Relaxed surfaces of AlCu5 (C2/m)

Miller indices refer to the conventional cell with roughly a = 4.4 Å, b = 7.7 Å, c = 4.4 Å, beta = 109.5°. A slab's termination, or an adsorbate's site, needn't be the most stable one. Unless it was free, the lattice is the bulk crystal's, which may come from another functional.

A (001) slab (3 Al and 15 Cu atoms), relaxed in r2SCAN with the first 9 atoms held:
18
Lattice="4.434 0 0 -2.217 3.8462 0 0 0 24.5858" pbc="T T F"
Al 4.415 0 5.745
Cu 2.204 1.283 5.849
Cu -0.013 2.564 5.849
Cu 1.475 0 7.911
Cu -0.737 1.282 7.918
Cu 1.48 2.564 7.918
Al 2.961 0 9.998
Cu 0.744 1.28 9.998
Cu -1.473 2.566 9.998
Cu 0.008 0 12.087
Cu 2.225 1.287 12.087
Cu 0.008 2.559 12.087
Al 1.491 0 14.177
Cu -0.727 1.281 14.163
Cu 1.49 2.565 14.163
Cu 2.97 0 16.232
Cu 0.751 1.282 16.23
Cu -1.466 2.564 16.23

A (001) slab with H added as an adsorbate (9 Al, 45 Cu and 1 H atoms), relaxed in r2SCAN with the first 27 atoms held:
55
Lattice="-6.651 3.8462 0 -6.651 -3.8462 0 0 0 24.5858" pbc="T T F"
Al -8.887 0 5.745
Al -4.453 0 5.745
Al -0.019 0 5.745
Cu -4.447 -2.564 5.849
Cu -6.664 -1.283 5.849
Cu -2.23 -1.283 5.849
Cu -6.664 1.283 5.849
Cu -2.23 1.283 5.849
Cu -4.447 2.564 5.849
Cu -7.388 -2.564 7.918
Cu -9.605 -1.282 7.918
Cu -5.171 -1.282 7.918
Cu -11.827 0 7.911
Cu -7.393 0 7.911
Cu -2.959 0 7.911
Cu -9.605 1.282 7.918
Cu -5.171 1.282 7.918
Cu -7.388 2.564 7.918
Cu -5.907 -2.566 9.998
Cu -8.124 -1.28 9.998
Cu -3.69 -1.28 9.998
Al -10.341 0 9.998
Al -5.907 0 9.998
Al -1.473 0 9.998
Cu -8.124 1.28 9.998
Cu -3.69 1.28 9.998
Cu -5.907 2.566 9.998
Cu -8.856 -2.555 12.101
Cu -4.422 -2.554 12.075
Cu -6.64 -1.291 12.087
Cu -13.296 0 12.074
Cu -8.863 0 12.084
Cu -4.431 0 12.101
Cu -6.64 1.292 12.086
Cu -8.856 2.556 12.102
Cu -4.422 2.554 12.075
Al -11.808 0.001 14.134
Cu -7.362 -2.569 14.18
Cu -9.605 -1.27 14.179
Cu -5.164 -1.294 14.182
Al -7.376 0.001 14.154
Al -2.94 0.001 14.169
Cu -9.605 1.271 14.18
Cu -5.164 1.295 14.182
Cu -7.362 2.57 14.181
Cu -8.113 -1.277 16.218
Cu -3.671 -1.265 16.227
Cu -5.904 0 16.226
Cu -1.484 0 16.229
Cu -8.114 1.277 16.218
Cu -3.672 1.266 16.227
Cu -5.892 -2.575 16.275
Cu -10.343 0 16.28
Cu -5.892 2.574 16.275
H -11.814 -0.002 17.215

A (001) slab with H added as an adsorbate (9 Al, 45 Cu and 1 H atoms), relaxed in r2SCAN with the first 27 atoms held:
55
Lattice="-6.651 3.8462 0 -6.651 -3.8462 0 0 0 24.5858" pbc="T T F"
Al -8.887 0 5.745
Al -4.453 0 5.745
Al -0.019 0 5.745
Cu -4.447 -2.564 5.849
Cu -6.664 -1.283 5.849
Cu -2.23 -1.283 5.849
Cu -6.664 1.283 5.849
Cu -2.23 1.283 5.849
Cu -4.447 2.564 5.849
Cu -7.388 -2.564 7.918
Cu -9.605 -1.282 7.918
Cu -5.171 -1.282 7.918
Cu -11.827 0 7.911
Cu -7.393 0 7.911
Cu -2.959 0 7.911
Cu -9.605 1.282 7.918
Cu -5.171 1.282 7.918
Cu -7.388 2.564 7.918
Cu -5.907 -2.566 9.998
Cu -8.124 -1.28 9.998
Cu -3.69 -1.28 9.998
Al -10.341 0 9.998
Al -5.907 0 9.998
Al -1.473 0 9.998
Cu -8.124 1.28 9.998
Cu -3.69 1.28 9.998
Cu -5.907 2.566 9.998
Cu -8.86 -2.563 12.081
Cu -4.429 -2.56 12.082
Cu -6.639 -1.289 12.081
Cu -13.294 0 12.073
Cu -8.856 0 12.078
Cu -4.429 0 12.119
Cu -6.639 1.289 12.081
Cu -8.86 2.563 12.081
Cu -4.429 2.56 12.082
Cu -7.373 -2.565 14.148
Cu -9.589 -1.28 14.145
Cu -9.589 1.28 14.145
Cu -7.373 2.565 14.148
Cu -5.163 -1.303 14.195
Al -11.812 0 14.167
Al -7.359 0 14.157
Al -2.916 0 14.195
Cu -5.163 1.303 14.195
Cu -8.117 -1.267 16.211
Cu -3.667 -1.281 16.232
Cu -10.302 0 16.214
Cu -5.893 0 16.231
Cu -8.117 1.267 16.211
Cu -3.667 1.281 16.232
Cu -5.895 -2.568 16.282
Cu -1.448 0 16.287
Cu -5.895 2.568 16.282
H -13.253 0 17.215

A (001) slab with S added as an adsorbate (9 Al, 45 Cu and 1 S atoms), relaxed in r2SCAN with the first 27 atoms held:
55
Lattice="-6.651 3.8462 0 -6.651 -3.8462 0 0 0 24.5858" pbc="T T F"
Al -8.887 0 5.745
Al -4.453 0 5.745
Al -0.019 0 5.745
Cu -4.447 -2.564 5.849
Cu -6.664 -1.283 5.849
Cu -2.23 -1.283 5.849
Cu -6.664 1.283 5.849
Cu -2.23 1.283 5.849
Cu -4.447 2.564 5.849
Cu -7.388 -2.564 7.918
Cu -9.605 -1.282 7.918
Cu -5.171 -1.282 7.918
Cu -11.827 0 7.911
Cu -7.393 0 7.911
Cu -2.959 0 7.911
Cu -9.605 1.282 7.918
Cu -5.171 1.282 7.918
Cu -7.388 2.564 7.918
Cu -5.907 -2.566 9.998
Cu -8.124 -1.28 9.998
Cu -3.69 -1.28 9.998
Al -10.341 0 9.998
Al -5.907 0 9.998
Al -1.473 0 9.998
Cu -8.124 1.28 9.998
Cu -3.69 1.28 9.998
Cu -5.907 2.566 9.998
Cu -8.865 -2.558 12.083
Cu -11.075 -1.286 12.08
Cu -6.643 -1.287 12.081
Cu -13.297 0 12.081
Cu -8.857 0 12.09
Cu -4.431 0 12.123
Cu -11.075 1.286 12.08
Cu -6.643 1.287 12.081
Cu -8.865 2.558 12.083
Cu -7.376 -2.57 14.161
Cu -9.594 -1.279 14.161
Cu -5.172 -1.308 14.177
Al -11.817 0 14.169
Al -7.369 0 14.175
Al -2.921 0 14.184
Cu -9.594 1.279 14.161
Cu -5.172 1.308 14.177
Cu -7.376 2.57 14.161
Cu -8.116 -1.269 16.222
Cu -3.678 -1.277 16.207
Cu -10.306 0 16.22
Cu -5.884 0 16.209
Cu -8.116 1.269 16.222
Cu -3.678 1.277 16.207
Cu -5.858 -2.507 16.287
Cu -1.521 0 16.303
Cu -5.858 2.507 16.287
S -13.258 0 17.892

A (001) slab with S added as an adsorbate (9 Al, 45 Cu and 1 S atoms), relaxed in r2SCAN with the first 27 atoms held:
55
Lattice="-6.651 3.8462 0 -6.651 -3.8462 0 0 0 24.5858" pbc="T T F"
Al -8.887 0 5.745
Al -4.453 0 5.745
Al -0.019 0 5.745
Cu -4.447 -2.564 5.849
Cu -6.664 -1.283 5.849
Cu -2.23 -1.283 5.849
Cu -6.664 1.283 5.849
Cu -2.23 1.283 5.849
Cu -4.447 2.564 5.849
Cu -7.388 -2.564 7.918
Cu -9.605 -1.282 7.918
Cu -5.171 -1.282 7.918
Cu -11.827 0 7.911
Cu -7.393 0 7.911
Cu -2.959 0 7.911
Cu -9.605 1.282 7.918
Cu -5.171 1.282 7.918
Cu -7.388 2.564 7.918
Cu -5.907 -2.566 9.998
Cu -8.124 -1.28 9.998
Cu -3.69 -1.28 9.998
Al -10.341 0 9.998
Al -5.907 0 9.998
Al -1.473 0 9.998
Cu -8.124 1.28 9.998
Cu -3.69 1.28 9.998
Cu -5.907 2.566 9.998
Cu -8.865 -2.563 12.082
Cu -4.428 -2.555 12.077
Cu -6.643 -1.29 12.108
Cu -13.299 0 12.075
Cu -8.87 0 12.107
Cu -4.422 0 12.079
Cu -6.643 1.29 12.108
Cu -8.865 2.563 12.082
Cu -4.428 2.555 12.077
Al -11.818 0 14.141
Cu -7.398 -2.583 14.175
Cu -9.611 -1.298 14.176
Cu -5.15 -1.279 14.173
Al -7.382 0 14.191
Al -2.949 0 14.203
Cu -9.611 1.298 14.176
Cu -5.15 1.279 14.173
Cu -7.398 2.583 14.175
Cu -5.908 -2.575 16.198
Cu -8.116 -1.266 16.224
Cu -10.353 0 16.204
Cu -5.926 0 16.227
Cu -8.116 1.266 16.224
Cu -5.908 2.575 16.198
Cu -3.719 -1.329 16.316
Cu -1.433 0 16.329
Cu -3.719 1.329 16.316
S -2.979 0 17.938

A (001) slab with S added as an adsorbate (9 Al, 45 Cu and 1 S atoms), relaxed in r2SCAN with the first 27 atoms held:
55
Lattice="-6.651 3.8462 0 -6.651 -3.8462 0 0 0 24.5858" pbc="T T F"
Al -8.887 0 5.745
Al -4.453 0 5.745
Al -0.019 0 5.745
Cu -4.447 -2.564 5.849
Cu -6.664 -1.283 5.849
Cu -2.23 -1.283 5.849
Cu -6.664 1.283 5.849
Cu -2.23 1.283 5.849
Cu -4.447 2.564 5.849
Cu -7.388 -2.564 7.918
Cu -9.605 -1.282 7.918
Cu -5.171 -1.282 7.918
Cu -11.827 0 7.911
Cu -7.393 0 7.911
Cu -2.959 0 7.911
Cu -9.605 1.282 7.918
Cu -5.171 1.282 7.918
Cu -7.388 2.564 7.918
Cu -5.907 -2.566 9.998
Cu -8.124 -1.28 9.998
Cu -3.69 -1.28 9.998
Al -10.341 0 9.998
Al -5.907 0 9.998
Al -1.473 0 9.998
Cu -8.124 1.28 9.998
Cu -3.69 1.28 9.998
Cu -5.907 2.566 9.998
Cu -8.855 -2.566 12.104
Cu -4.426 -2.555 12.084
Cu -6.634 -1.292 12.082
Cu -13.284 0 12.071
Cu -8.854 0.002 12.099
Cu -4.426 -0.007 12.08
Cu -6.64 1.279 12.072
Cu -8.863 2.558 12.073
Cu -4.428 2.558 12.104
Cu -7.375 2.563 14.109
Cu -7.357 -2.57 14.165
Cu -9.591 -1.284 14.178
Cu -5.157 -1.287 14.206
Al -11.812 0.013 14.178
Al -7.353 -0.008 14.173
Al -2.952 -0.017 14.174
Cu -9.598 1.291 14.165
Cu -5.167 1.261 14.165
Cu -8.128 -1.289 16.218
Cu -10.315 -0.02 16.224
Cu -1.453 -0.017 16.192
Cu -8.101 1.285 16.19
Cu -3.669 1.295 16.218
Cu -5.906 2.556 16.191
Cu -5.927 -2.621 16.316
Cu -3.617 -1.295 16.309
Cu -5.915 0.042 16.312
S -5.149 -1.291 17.918

A (13-1) slab (5 Al and 25 Cu atoms), relaxed in r2SCAN:
30
Lattice="5.1212 0 0 1.2755 6.6513 0 0 0 22.5162" pbc="T T F"
Al 1.278 6.649 7.005
Cu 1.284 2.22 7.129
Cu 3.838 2.219 7.107
Cu 2.558 4.432 7.108
Cu 5.123 4.436 7.11
Cu 3.843 6.649 7.116
Cu 2.563 1.478 9.176
Cu 5.125 1.477 9.176
Cu 1.277 3.705 9.182
Al 3.842 3.708 9.167
Cu 2.553 5.923 9.173
Cu 5.127 5.931 9.191
Al 1.282 0.748 11.258
Cu 3.843 0.748 11.258
Cu 2.56 2.967 11.253
Cu 5.122 2.964 11.256
Cu 1.28 5.181 11.263
Cu 3.838 5.184 11.261
Cu 2.56 0.019 13.341
Cu 5.122 0.019 13.34
Cu 1.287 2.225 13.343
Cu 3.834 2.217 13.326
Cu 2.562 4.444 13.334
Al 5.119 4.44 13.349
Cu 5.118 1.499 15.4
Cu 1.282 3.716 15.408
Cu 3.837 3.712 15.406
Cu 2.556 5.928 15.387
Cu 5.122 5.93 15.409
Al 2.561 1.499 15.511

A (13-1) slab with H added as an adsorbate (10 Al, 50 Cu and 1 H atoms), relaxed in r2SCAN with the first 36 atoms held:
61
Lattice="-3.8457 6.6513 0 -6.3967 -6.6513 0 0 0 22.5162" pbc="T T F"
Al -10.24 -0.002 5.755
Al -5.119 -0.002 5.755
Cu -5.113 -4.431 5.879
Cu -6.394 -2.215 5.86
Cu -3.839 -2.22 5.858
Cu -7.675 -0.002 5.866
Cu -2.554 -0.002 5.866
Cu -6.404 2.219 5.857
Cu -3.838 2.22 5.879
Cu -1.283 2.219 5.857
Cu -5.119 4.436 5.86
Cu -2.563 4.432 5.858
Cu -6.393 -5.174 7.926
Al -7.676 -2.944 7.917
Cu -5.12 -2.947 7.932
Cu -8.965 -0.728 7.923
Cu -6.391 -0.72 7.941
Cu -3.844 -0.728 7.923
Cu -1.27 -0.72 7.941
Cu -7.679 1.478 7.926
Cu -5.117 1.477 7.926
Cu -2.558 1.478 7.926
Al -6.4 3.708 7.917
Cu -3.844 3.705 7.932
Cu -6.396 -3.687 10.006
Cu -3.837 -3.684 10.003
Cu -7.68 -1.467 10.011
Cu -5.117 -1.47 10.013
Cu -2.558 -1.467 10.011
Al -8.961 0.748 10.008
Cu -6.4 0.748 10.008
Al -3.839 0.748 10.008
Cu -1.279 0.748 10.008
Cu -5.12 2.964 10.006
Cu -2.562 2.967 10.003
Cu -3.842 5.181 10.013
Cu -6.395 -6.629 12.083
Cu -5.11 -4.41 12.117
Cu -8.96 -2.207 12.082
Al -6.401 -2.211 12.1
Cu -3.838 -2.21 12.08
Cu -7.667 0.012 12.116
Cu -5.125 0.02 12.087
Cu -2.589 0.006 12.118
Cu -6.409 2.22 12.065
Cu -3.834 2.227 12.089
Cu -1.294 2.208 12.073
Al -5.126 4.447 12.1
Cu -6.408 -5.164 14.15
Cu -7.711 -2.965 14.147
Cu -8.973 -0.732 14.135
Cu -5.132 1.513 14.14
Cu -6.393 3.696 14.146
Cu -5.121 -2.95 14.213
Cu -6.411 -0.729 14.214
Cu -3.851 -0.728 14.199
Cu -1.28 -0.726 14.155
Cu -3.845 3.711 14.16
Al -7.69 1.488 14.259
Al -2.569 1.482 14.268
H -5.132 -1.478 15.099

A (13-1) slab with H added as an adsorbate (10 Al, 50 Cu and 1 H atoms), relaxed in r2SCAN with the first 36 atoms held:
61
Lattice="-3.8457 6.6513 0 -6.3967 -6.6513 0 0 0 22.5162" pbc="T T F"
Al -10.24 -0.002 5.755
Al -5.119 -0.002 5.755
Cu -5.113 -4.431 5.879
Cu -6.394 -2.215 5.86
Cu -3.839 -2.22 5.858
Cu -7.675 -0.002 5.866
Cu -2.554 -0.002 5.866
Cu -6.404 2.219 5.857
Cu -3.838 2.22 5.879
Cu -1.283 2.219 5.857
Cu -5.119 4.436 5.86
Cu -2.563 4.432 5.858
Cu -6.393 -5.174 7.926
Al -7.676 -2.944 7.917
Cu -5.12 -2.947 7.932
Cu -8.965 -0.728 7.923
Cu -6.391 -0.72 7.941
Cu -3.844 -0.728 7.923
Cu -1.27 -0.72 7.941
Cu -7.679 1.478 7.926
Cu -5.117 1.477 7.926
Cu -2.558 1.478 7.926
Al -6.4 3.708 7.917
Cu -3.844 3.705 7.932
Cu -6.396 -3.687 10.006
Cu -3.837 -3.684 10.003
Cu -7.68 -1.467 10.011
Cu -5.117 -1.47 10.013
Cu -2.558 -1.467 10.011
Al -8.961 0.748 10.008
Cu -6.4 0.748 10.008
Al -3.839 0.748 10.008
Cu -1.279 0.748 10.008
Cu -5.12 2.964 10.006
Cu -2.562 2.967 10.003
Cu -3.842 5.181 10.013
Cu -6.386 -6.634 12.105
Cu -7.687 -4.413 12.094
Cu -5.104 -4.42 12.078
Cu -8.956 -2.205 12.053
Al -6.41 -2.209 12.122
Cu -3.832 -2.209 12.082
Cu -7.693 0.014 12.106
Cu -5.116 0.021 12.083
Cu -2.556 0.019 12.074
Cu -6.412 2.213 12.068
Cu -3.826 2.239 12.112
Al -5.111 4.437 12.122
Cu -6.4 -5.151 14.146
Cu -3.839 -0.733 14.132
Cu -5.12 1.501 14.15
Cu -7.691 -2.944 14.22
Cu -5.116 -2.94 14.157
Cu -8.958 -0.722 14.194
Cu -6.37 -0.705 14.154
Cu -1.294 -0.719 14.157
Al -2.559 1.467 14.25
Cu -6.408 3.702 14.158
Cu -3.826 3.707 14.216
Al -7.685 1.497 14.259
H -8.966 -2.166 15.113

A (13-1) slab with S added as an adsorbate (10 Al, 50 Cu and 1 S atoms), relaxed in r2SCAN with the first 36 atoms held:
61
Lattice="-3.8457 6.6513 0 -6.3967 -6.6513 0 0 0 22.5162" pbc="T T F"
Al -10.24 -0.002 5.755
Al -5.119 -0.002 5.755
Cu -5.113 -4.431 5.879
Cu -6.394 -2.215 5.86
Cu -3.839 -2.22 5.858
Cu -7.675 -0.002 5.866
Cu -2.554 -0.002 5.866
Cu -6.404 2.219 5.857
Cu -3.838 2.22 5.879
Cu -1.283 2.219 5.857
Cu -5.119 4.436 5.86
Cu -2.563 4.432 5.858
Cu -6.393 -5.174 7.926
Al -7.676 -2.944 7.917
Cu -5.12 -2.947 7.932
Cu -8.965 -0.728 7.923
Cu -6.391 -0.72 7.941
Cu -3.844 -0.728 7.923
Cu -1.27 -0.72 7.941
Cu -7.679 1.478 7.926
Cu -5.117 1.477 7.926
Cu -2.558 1.478 7.926
Al -6.4 3.708 7.917
Cu -3.844 3.705 7.932
Cu -6.396 -3.687 10.006
Cu -3.837 -3.684 10.003
Cu -7.68 -1.467 10.011
Cu -5.117 -1.47 10.013
Cu -2.558 -1.467 10.011
Al -8.961 0.748 10.008
Cu -6.4 0.748 10.008
Al -3.839 0.748 10.008
Cu -1.279 0.748 10.008
Cu -5.12 2.964 10.006
Cu -2.562 2.967 10.003
Cu -3.842 5.181 10.013
Cu -6.391 -6.615 12.098
Cu -5.118 -4.434 12.105
Cu -8.936 -2.209 12.096
Al -6.409 -2.221 12.113
Cu -3.838 -2.216 12.075
Cu -7.669 0.027 12.067
Cu -5.122 0.015 12.066
Cu -2.549 0.027 12.112
Cu -6.4 2.22 12.055
Cu -3.81 2.232 12.113
Cu -1.29 2.212 12.137
Al -5.12 4.443 12.08
Cu -1.283 -0.761 14.131
Cu -8.957 -0.715 14.112
Cu -6.391 -0.702 14.14
Cu -3.858 -0.748 14.125
Cu -5.149 1.491 14.128
Cu -6.414 3.704 14.149
Cu -3.876 3.731 14.129
Cu -6.334 -5.186 14.236
Cu -7.683 -2.868 14.219
Cu -5.095 -2.926 14.155
Al -7.657 1.501 14.243
Al -2.665 1.435 14.329
S -7.664 -4.389 15.881

A (13-1) slab with S added as an adsorbate (10 Al, 50 Cu and 1 S atoms), relaxed in r2SCAN with the first 36 atoms held:
61
Lattice="-3.8457 6.6513 0 -6.3967 -6.6513 0 0 0 22.5162" pbc="T T F"
Al -10.24 -0.002 5.755
Al -5.119 -0.002 5.755
Cu -5.113 -4.431 5.879
Cu -6.394 -2.215 5.86
Cu -3.839 -2.22 5.858
Cu -7.675 -0.002 5.866
Cu -2.554 -0.002 5.866
Cu -6.404 2.219 5.857
Cu -3.838 2.22 5.879
Cu -1.283 2.219 5.857
Cu -5.119 4.436 5.86
Cu -2.563 4.432 5.858
Cu -6.393 -5.174 7.926
Al -7.676 -2.944 7.917
Cu -5.12 -2.947 7.932
Cu -8.965 -0.728 7.923
Cu -6.391 -0.72 7.941
Cu -3.844 -0.728 7.923
Cu -1.27 -0.72 7.941
Cu -7.679 1.478 7.926
Cu -5.117 1.477 7.926
Cu -2.558 1.478 7.926
Al -6.4 3.708 7.917
Cu -3.844 3.705 7.932
Cu -6.396 -3.687 10.006
Cu -3.837 -3.684 10.003
Cu -7.68 -1.467 10.011
Cu -5.117 -1.47 10.013
Cu -2.558 -1.467 10.011
Al -8.961 0.748 10.008
Cu -6.4 0.748 10.008
Al -3.839 0.748 10.008
Cu -1.279 0.748 10.008
Cu -5.12 2.964 10.006
Cu -2.562 2.967 10.003
Cu -3.842 5.181 10.013
Cu -6.39 -6.629 12.065
Cu -7.679 -4.427 12.068
Cu -5.108 -4.399 12.112
Cu -8.96 -2.215 12.087
Al -6.394 -2.205 12.103
Cu -3.839 -2.203 12.098
Cu -7.66 0.001 12.113
Cu -5.121 0.013 12.103
Cu -2.578 0.013 12.115
Cu -6.406 2.222 12.08
Cu -3.84 2.216 12.089
Al -5.131 4.446 12.107
Cu -6.414 -5.187 14.137
Cu -8.992 -0.739 14.128
Cu -7.705 -2.957 14.156
Cu -5.125 -3.024 14.229
Cu -6.468 -0.698 14.237
Cu -3.757 -0.671 14.216
Cu -1.248 -0.726 14.15
Al -7.702 1.475 14.223
Cu -5.128 1.516 14.161
Al -2.539 1.515 14.245
Cu -6.391 3.694 14.17
Cu -3.844 3.706 14.167
S -5.087 -1.46 15.793

A (13-1) slab with S added as an adsorbate (10 Al, 50 Cu and 1 S atoms), relaxed in r2SCAN with the first 36 atoms held:
61
Lattice="-3.8457 6.6513 0 -6.3967 -6.6513 0 0 0 22.5162" pbc="T T F"
Al -10.24 -0.002 5.755
Al -5.119 -0.002 5.755
Cu -5.113 -4.431 5.879
Cu -6.394 -2.215 5.86
Cu -3.839 -2.22 5.858
Cu -7.675 -0.002 5.866
Cu -2.554 -0.002 5.866
Cu -6.404 2.219 5.857
Cu -3.838 2.22 5.879
Cu -1.283 2.219 5.857
Cu -5.119 4.436 5.86
Cu -2.563 4.432 5.858
Cu -6.393 -5.174 7.926
Al -7.676 -2.944 7.917
Cu -5.12 -2.947 7.932
Cu -8.965 -0.728 7.923
Cu -6.391 -0.72 7.941
Cu -3.844 -0.728 7.923
Cu -1.27 -0.72 7.941
Cu -7.679 1.478 7.926
Cu -5.117 1.477 7.926
Cu -2.558 1.478 7.926
Al -6.4 3.708 7.917
Cu -3.844 3.705 7.932
Cu -6.396 -3.687 10.006
Cu -3.837 -3.684 10.003
Cu -7.68 -1.467 10.011
Cu -5.117 -1.47 10.013
Cu -2.558 -1.467 10.011
Al -8.961 0.748 10.008
Cu -6.4 0.748 10.008
Al -3.839 0.748 10.008
Cu -1.279 0.748 10.008
Cu -5.12 2.964 10.006
Cu -2.562 2.967 10.003
Cu -3.842 5.181 10.013
Cu -6.401 -6.628 12.111
Cu -5.125 -4.439 12.114
Cu -8.958 -2.195 12.081
Al -6.394 -2.212 12.092
Cu -3.83 -2.216 12.064
Cu -7.688 0.023 12.089
Cu -5.128 0.017 12.074
Cu -2.55 0.029 12.117
Cu -6.4 2.222 12.057
Cu -3.823 2.223 12.091
Cu -1.289 2.215 12.118
Al -5.123 4.461 12.115
Cu -7.675 -2.9 14.136
Cu -5.101 -2.924 14.145
Cu -3.88 -0.757 14.09
Cu -8.935 -0.74 14.142
Cu -5.128 1.484 14.129
Cu -6.407 3.683 14.143
Cu -6.3 -5.117 14.225
Cu -1.275 -0.818 14.221
Cu -6.398 -0.719 14.158
Al -7.641 1.502 14.245
Cu -3.828 3.69 14.156
Al -2.628 1.508 14.315
S -1.202 0.719 15.871
